Relaxed structures from a DFT study of gaseous Hf(NMe2)3(OiPr); name: tris(dimethylamido)(isopropoxo)hafnium

They can include metastable forms and fragments. An ion may have rearranged or come apart. Learned potentials proposed many of the starting structures.

The neutral form of Hf(NMe2)3(OiPr) (9 C, 25 H, 1 Hf, 3 N and 1 O atoms, singlet), relaxed in ωB97X-D3(BJ):
39
pbc="F F F"
Hf -0.064 -0.428 -0.072
C -2.545 -2.119 0.082
N -1.476 -1.711 -0.809
C -1.617 -2.243 -2.147
H -2.579 -3.219 0.213
H -2.408 -1.675 1.084
H -3.541 -1.796 -0.284
H -0.793 -1.891 -2.787
H -2.571 -1.93 -2.619
H -1.599 -3.351 -2.153
C 0.166 1.211 -2.519
N 0.961 0.363 -1.652
C 2.345 0.267 -2.057
H 0.542 2.253 -2.552
H -0.882 1.258 -2.165
H 0.137 0.832 -3.56
H 2.901 -0.382 -1.362
H 2.843 1.258 -2.07
H 2.447 -0.163 -3.074
C 1.418 -2.915 1.276
N 1.281 -1.497 1.031
C 2.24 -0.693 1.764
H 0.661 -3.475 0.705
H 1.289 -3.165 2.349
H 2.417 -3.29 0.973
H 2.144 -0.816 2.861
H 2.094 0.382 1.547
H 3.285 -0.938 1.488
C 0.011 2.62 2.478
C -1.159 2.218 1.583
C -1.427 3.252 0.492
O -0.911 0.965 1.003
H 0.925 2.744 1.872
H -0.191 3.571 2.996
H 0.199 1.844 3.235
H -2.067 2.128 2.213
H -1.672 4.235 0.925
H -2.268 2.932 -0.142
H -0.535 3.365 -0.147

The cation of Hf(NMe2)3(OiPr) (9 C, 25 H, 1 Hf, 3 N and 1 O atoms, charge +1, doublet), relaxed in ωB97X-D3(BJ):
39
pbc="F F F"
Hf 0.161 -0.233 -0.03
C -2.595 -1.849 0.35
N -1.471 -1.686 -0.54
C -1.459 -2.552 -1.69
H -2.556 -2.857 0.803
H -2.577 -1.092 1.145
H -3.543 -1.781 -0.213
H -0.543 -2.408 -2.278
H -2.336 -2.329 -2.327
H -1.551 -3.607 -1.374
C 0.15 1.209 -2.511
N 0.997 0.256 -1.797
C 2.253 -0.003 -2.479
H 0.646 2.187 -2.645
H -0.787 1.4 -1.951
H -0.14 0.83 -3.507
H 2.879 -0.693 -1.894
H 2.827 0.929 -2.626
H 2.084 -0.452 -3.475
C 2.014 -2.402 0.392
N 1.302 -1.379 1.148
C 1.615 -1.367 2.567
H 1.726 -2.368 -0.679
H 1.775 -3.416 0.758
H 3.109 -2.267 0.437
H 1.352 -2.33 3.04
H 1.054 -0.568 3.072
H 2.693 -1.192 2.735
C -0.106 2.893 2.489
C -1.129 2.406 1.473
C -1.336 3.382 0.324
O -0.708 1.141 0.962
H 0.868 3.064 2.002
H -0.434 3.84 2.944
H 0.027 2.154 3.293
H -2.093 2.233 1.982
H -1.699 4.35 0.701
H -2.08 2.999 -0.392
H -0.387 3.557 -0.21

The anion of Hf(NMe2)3(OiPr) (9 C, 25 H, 1 Hf, 3 N and 1 O atoms, charge -1, doublet), relaxed in ωB97X-D3(BJ):
39
pbc="F F F"
Hf 0.215 0.337 0.423
C 1.406 -2.473 -0.14
N 1.709 -1.14 0.323
C 3.117 -0.982 0.591
H 1.93 -2.723 -1.091
H 0.324 -2.586 -0.312
H 1.702 -3.251 0.6
H 3.319 0.016 1.008
H 3.743 -1.104 -0.323
H 3.486 -1.732 1.326
C 2.447 2.109 -0.579
N 1.543 1.984 0.542
C 1.754 3.039 1.495
H 2.319 3.071 -1.126
H 2.282 1.298 -1.31
H 3.517 2.06 -0.273
H 1.593 4.05 1.051
H 1.059 2.929 2.341
H 2.792 3.04 1.904
C -0.559 2.243 -2.025
N -0.598 0.933 -1.427
C -1.248 -0.023 -2.287
H 0.032 2.264 -2.971
H -0.108 2.968 -1.33
H -1.576 2.614 -2.284
H -0.734 -0.129 -3.27
H -2.304 0.255 -2.51
H -1.271 -1.019 -1.816
C -3.655 -0.78 0.628
C -2.481 -1.275 1.478
C -2.519 -2.796 1.658
O -1.277 -0.898 0.902
H -3.619 -1.241 -0.374
H -3.586 0.312 0.5
H -4.626 -1.024 1.095
H -2.567 -0.808 2.482
H -3.451 -3.123 2.153
H -1.662 -3.123 2.268
H -2.45 -3.295 0.676
